Relaxed structures: Zn0.3125Cd0.6875Te/Zn0.75Cd0.0625Mg0.1875Te on Zn0.375Cd0.625Te(001)

Each layer is strained to the substrate's lattice, and an alloy is one quasirandom cell.

Bulk Zn0.75Cd0.0625Mg0.1875Te, strained in its (001) plane (1 Cd, 3 Mg, 16 Te and 12 Zn atoms), relaxed in r2SCAN+rVV10:
32
Lattice="8.9972 0 0 0 8.9972 0 0 0 11.9335" pbc="T T T"
Zn 0.046 0.012 0.721
Zn 4.446 0.015 0.72
Zn 0.057 4.483 0.719
Cd 4.461 4.482 0.731
Te 6.742 0.001 2.099
Te 6.862 4.499 2.2
Te 2.247 0.013 2.256
Te 2.155 4.496 2.342
Zn 2.228 2.233 3.753
Mg 6.754 2.222 3.758
Zn 2.229 6.772 3.763
Mg 6.75 6.776 3.758
Te 0.083 2.241 5.292
Te 4.401 2.252 5.265
Te 4.411 6.75 5.292
Te 0.071 6.758 5.314
Zn 0.047 0.013 6.737
Zn 4.442 0.018 6.731
Zn 0.049 4.486 6.743
Zn 4.444 4.485 6.736
Te 6.754 0.072 8.109
Te 6.745 4.414 8.133
Te 2.236 0.001 8.228
Te 2.249 4.499 8.254
Zn 2.238 2.236 9.68
Zn 6.773 2.229 9.658
Zn 2.237 6.762 9.681
Mg 6.777 6.753 9.654
Te 4.499 2.153 11.082
Te 4.426 6.846 11.14
Te 0.015 2.248 11.163
Te 0.092 6.745 11.225

A superlattice of the two layers (17 Cd, 5 Mg, 48 Te and 26 Zn atoms), relaxed in r2SCAN:
96
Lattice="8.9972 0 0 0 8.9972 0 0 0 37.1801" pbc="T T T"
Zn 0.002 0.017 0.84
Zn 4.49 0.026 0.804
Zn 0.004 4.484 0.812
Cd 4.504 4.497 0.78
Te 2.258 0.004 2.251
Te 6.734 0.092 2.295
Te 2.157 4.507 2.319
Te 6.842 4.419 2.367
Zn 6.757 2.238 3.896
Cd 6.758 6.777 3.947
Cd 2.238 2.234 3.955
Cd 2.237 6.777 3.957
Te 8.881 2.24 5.495
Te 4.61 2.255 5.475
Te 4.488 6.748 5.625
Te 0.007 6.752 5.647
Cd 4.479 0.054 7.244
Cd 0.01 0.051 7.253
Cd 0.011 4.443 7.258
Cd 4.483 4.449 7.253
Te 6.748 0.004 8.895
Te 6.744 4.498 8.918
Te 2.238 0.116 8.972
Te 2.249 4.386 8.993
Zn 2.231 2.241 10.564
Cd 6.771 2.24 10.578
Cd 2.224 6.76 10.563
Cd 6.773 6.76 10.573
Te 4.4 2.163 12.098
Te 0.101 2.257 12.17
Te 4.509 6.849 12.225
Te 8.987 6.732 12.301
Zn 0.002 0.04 13.666
Zn 4.507 0.052 13.694
Zn 0.002 4.448 13.708
Cd 4.52 4.461 13.726
Te 2.238 0.014 15.096
Te 6.773 0.123 15.157
Te 2.148 4.491 15.237
Te 6.867 4.373 15.304
Zn 6.811 2.195 16.845
Cd 2.203 6.801 16.821
Cd 6.804 6.795 16.787
Cd 2.214 2.202 16.857
Te 4.604 2.128 18.347
Te 4.504 6.854 18.418
Te 8.918 2.222 18.495
Te 0.005 6.761 18.563
Zn 4.486 0.008 19.945
Cd 4.49 4.469 19.922
Zn 0.009 0.008 19.994
Zn 0.017 4.481 19.956
Te 6.732 8.994 21.396
Te 2.26 0.009 21.463
Te 2.163 4.487 21.527
Te 6.847 4.494 21.468
Zn 2.236 2.233 22.974
Mg 6.754 2.226 23.021
Zn 2.236 6.759 22.977
Mg 6.752 6.763 23.02
Te 0.095 2.238 24.529
Te 4.399 2.248 24.511
Te 4.407 6.743 24.531
Te 0.085 6.752 24.548
Zn 0.051 0.009 25.98
Zn 4.442 0.01 25.978
Zn 0.054 4.482 25.987
Zn 4.444 4.482 25.982
Te 6.755 0.067 27.361
Te 6.746 4.423 27.38
Te 2.252 4.497 27.501
Te 2.237 8.995 27.482
Zn 2.239 2.238 28.933
Zn 6.767 2.235 28.906
Zn 2.238 6.756 28.935
Mg 6.768 6.753 28.917
Te 4.494 2.161 30.346
Te 0.013 2.26 30.407
Te 4.421 6.842 30.407
Te 0.088 6.731 30.469
Zn 0.045 0.011 31.871
Zn 4.438 0.019 31.916
Zn 0.059 4.481 31.924
Cd 4.449 4.483 31.95
Te 6.76 0.001 33.254
Te 2.214 0.016 33.434
Te 6.863 4.503 33.406
Te 2.143 4.498 33.579
Mg 6.781 2.203 34.92
Mg 6.779 6.8 34.93
Zn 2.191 2.211 34.971
Zn 2.188 6.803 34.982
Te 4.429 2.145 36.395
Te 4.433 6.871 36.419
Te 0.05 2.232 36.538
Te 0.037 6.77 36.564
